Relaxed structures from a DFT study of an O vacancy holding one H in amorphous In-Zn oxide (In:Zn = 1:3)

They can include metastable forms and reference structures, such as a clean host or a free molecule. Learned potentials proposed many of the starting structures, and made any amorphous part.

A periodic cell (HIn18O80Zn54, charge +1), relaxed in HSE06:
153
Lattice="12.3486 0 0 0 12.3486 0 0 0 12.3486" pbc="T T T"
O 3.239 5.324 0.109
O 5.978 6.94 0.097
O 7.496 10.869 0.116
In 0.014 11.591 0.069
In 5.269 2.129 0.262
In 7.115 8.733 0.303
O 11.019 10.047 0.258
In 11.602 2.265 0.375
O 0.897 7.547 0.463
O 4.459 0.049 0.552
O 3.182 2.571 0.56
O 0.879 0.959 0.925
O 8.982 7.891 1.068
Zn 12.144 6.005 1.199
Zn 4.472 6.418 1.176
O 0.623 4.171 1.526
O 7.973 5.082 1.534
O 3.497 8.17 1.495
Zn 9.556 3.931 1.71
Zn 9.959 9.497 1.743
Zn 2.462 4.918 1.861
O 6.249 2.619 1.968
Zn 7.145 11.184 2.054
O 10.608 2.315 2.211
Zn 1.609 8.025 2.212
O 9.087 11.34 2.277
Zn 9.506 0.81 2.425
In 1.792 2.326 2.363
O 6.696 9.197 2.395
Zn 4.095 12.004 2.391
Zn 6.448 4.392 2.6
Zn 8.92 6.534 2.578
H 2.515 6.247 2.85
O 5.165 5.968 3.047
In 4.808 8.597 3.026
O 12.321 6.777 3.062
O 3.283 3.605 3.248
O 10.169 5.028 3.212
O 5.962 12.151 3.174
O 2.706 0.702 3.331
O 0.973 9.51 3.282
O 11.751 12.214 3.445
Zn 6.774 1.546 3.468
O 3.884 10.412 3.495
O 10.082 9.262 3.634
Zn 1.192 11.568 3.725
Zn 8.031 9.092 3.945
O 8.598 1.518 3.98
Zn 11.454 1.673 4.037
In 12.191 4.895 4.011
Zn 10.26 11.184 4.043
O 0.586 2.899 4.128
O 8.203 7.219 4.27
Zn 3.858 2.113 4.38
O 7.299 4.529 4.407
Zn 3.554 5.235 4.392
In 11.803 8.316 4.398
Zn 6.485 6.354 4.457
Zn 2.509 9.384 4.7
Zn 5.291 11.095 4.7
Zn 9.226 4.404 4.875
O 4.041 8.073 4.87
O 5.694 2.023 5.077
O 1.677 5.185 5.221
O 6.765 9.903 5.253
O 1.777 11.124 5.546
Zn 1.597 3.297 5.846
O 10.991 4.707 5.836
O 1.052 8.413 5.786
Zn 8.827 1.411 5.868
O 10.854 1.604 5.892
O 9.662 11.288 5.854
In 6.48 3.686 6.093
O 10.516 7.839 6.069
Zn 5.429 8.674 6.14
O 3.028 2.033 6.17
O 4.521 4.578 6.155
O 6.403 6.947 6.301
Zn 1.591 6.697 6.418
Zn 8.369 7.516 6.401
Zn 2.776 0.097 6.486
Zn 5.689 0.78 6.541
O 4.629 11.541 6.511
O 8.579 3.327 6.562
Zn 7.843 10.91 6.584
Zn 10.205 9.561 6.86
Zn 0.945 10.062 6.907
Zn 10.996 0.001 6.987
O 7.571 0.456 7.078
Zn 10.773 6.201 7.212
In 11.257 3.132 7.268
Zn 3.89 3.136 7.587
In 5.012 6.12 7.584
O 8.401 9.287 7.591
O 11.601 10.645 7.65
O 0.973 3.27 7.803
O 2.968 6.45 7.836
O 8.831 6.302 7.88
O 0.24 6.368 7.913
O 4.819 8.766 7.957
O 6.438 4.274 8.14
O 5.176 1.666 8.226
O 2.06 0.127 8.301
Zn 5.075 10.619 8.293
O 11.181 1.321 8.53
In 8.519 4.276 8.508
Zn 1.708 5.044 8.604
O 1.611 9.327 8.606
Zn 3.167 8.18 8.736
O 10.589 4.355 8.822
Zn 0.198 7.951 8.866
In 7.017 0.947 9.131
Zn 3.805 0.842 9.267
In 0.777 1.487 9.303
O 6.668 11.191 9.322
O 3.573 3.993 9.351
Zn 7.669 6.91 9.364
Zn 8.185 9.916 9.449
O 5.737 6.426 9.538
Zn 11.188 10.588 9.58
O 8.544 2.273 9.667
O 4.037 11.315 9.845
Zn 5.431 4.389 9.896
In 2.001 10.927 9.857
O 9.45 11.357 10.008
Zn 10.047 0.945 10.074
O 11.378 8.731 10.055
O 0.181 11.861 10.323
O 2.541 1.545 10.533
O 1.178 5.261 10.5
O 8.368 5.41 10.633
In 11.438 4.656 10.676
O 3.121 8.056 10.716
O 8.073 8.335 10.677
Zn 5.05 7.695 10.798
O 0.212 2.845 10.94
O 6.094 1.048 11.009
In 2.411 3.613 11.217
Zn 8.296 3.374 11.265
In 5.664 11.395 11.32
O 6.287 3.736 11.515
Zn 2.087 6.658 11.531
Zn 9.31 7.009 11.587
Zn 11.81 8.342 11.842
O 5.245 9.432 11.801
O 11.057 6.308 11.919
O 10.536 0.549 12.03
O 2.029 10.848 12.043
Zn 9.316 11.328 12.003
O 10.043 3.594 12.112
Zn 7.057 5.412 12.202
Zn 2.667 0.591 12.269
Zn 3.295 9.368 12.289
